Relaxed point defects in YTaN2 (Pnma)

Each is one defect in a periodic cell, named by the atoms that it adds and removes. Nearby atoms may have rearranged, and its site needn't be the most stable one. Unless it was free, the lattice is the bulk crystal's, which may come from another functional.

Si in place of one N atom (N47SiTa24Y24), relaxed in r2SCAN:
96
Lattice="-5.65 -9.6831 0 0 -19.3661 0 11.2999 9.6831 11.0037" pbc="T T T"
N -1.469 -21.788 0.044
N -1.469 -15.33 0.044
N -1.462 -12.104 0.039
N -1.462 -8.876 0.035
N -1.462 -5.648 0.039
N -1.449 -18.559 0.05
Ta -2.371 -23.404 1.244
Ta -2.369 -20.149 1.244
Ta -2.369 -16.969 1.244
Ta -2.371 -13.714 1.244
Ta -2.374 -10.499 1.236
Ta -2.374 -7.253 1.236
Y 0.512 -18.559 1.545
Y 0.493 -15.314 1.467
Y 0.502 -12.098 1.491
Y 0.509 -8.876 1.49
Y 0.502 -5.654 1.491
Y 0.493 -2.438 1.467
N -0.894 -10.509 2.64
N -0.894 -7.244 2.64
N -0.928 -20.187 2.653
N -0.928 -16.931 2.653
N -0.93 -13.705 2.659
N -0.93 -4.047 2.659
N 1.912 -16.863 2.797
N 1.905 -13.7 2.82
N 1.922 -10.481 2.836
N 1.922 -7.271 2.836
N 1.905 -4.052 2.82
N 1.912 -0.889 2.797
Y 3.499 0.807 3.882
Y 3.338 -15.34 4.005
Y 3.311 -12.119 4.001
Y 3.359 -8.876 4.007
Y 3.311 -5.634 4.001
Y 3.338 -2.412 4.005
Ta 0.442 -20.406 4.218
Ta 0.442 -16.713 4.218
Ta 0.449 -13.679 4.223
Ta 0.483 -10.502 4.238
Ta 0.483 -7.25 4.238
Ta 0.449 -4.074 4.223
Si 1.428 -18.559 5.352
N 1.348 -15.244 5.464
N 1.36 -12.094 5.471
N 4.259 -10.532 5.547
N 1.367 -8.876 5.469
N 4.259 -7.22 5.547
N 1.36 -5.658 5.471
N 1.348 -2.508 5.464
N 4.342 -0.819 5.54
N 4.342 2.433 5.54
N 4.286 -13.731 5.55
N 4.286 -4.021 5.55
Ta 5.196 -15.323 6.768
Ta 5.18 -12.129 6.773
Ta 5.111 -8.876 6.771
Ta 5.18 -5.623 6.773
Ta 5.196 -2.43 6.768
Ta 5.181 0.807 6.758
Y 2.312 -13.702 7.009
Y 2.311 -10.491 7.016
Y 2.311 -7.261 7.016
Y 2.312 -4.05 7.009
Y 2.372 -20.242 7.101
Y 2.372 -16.877 7.101
N 3.745 -18.559 8.187
N 3.753 -15.298 8.19
N 3.736 -12.107 8.177
N 3.705 -8.876 8.209
N 3.736 -5.645 8.177
N 3.753 -2.454 8.19
N 6.566 -15.336 8.343
N 6.564 -12.118 8.344
N 6.564 -5.634 8.344
N 6.566 -2.416 8.343
N 6.553 0.807 8.342
N 6.545 -8.876 8.366
Y 5.142 -16.947 9.514
Y 5.144 -13.714 9.507
Y 5.143 -10.489 9.505
Y 5.143 -7.263 9.505
Y 5.144 -4.038 9.507
Y 5.142 -0.805 9.514
Ta 8.016 -12.117 9.774
Ta 8.001 -8.876 9.752
Ta 8.016 -5.635 9.774
Ta 8.012 -2.417 9.757
Ta 7.996 0.807 9.767
Ta 8.012 4.031 9.757
N 7.1 -13.717 10.96
N 7.102 -10.498 10.969
N 7.102 -7.254 10.969
N 7.1 -4.035 10.96
N 7.095 -0.803 10.966
N 7.095 2.417 10.966
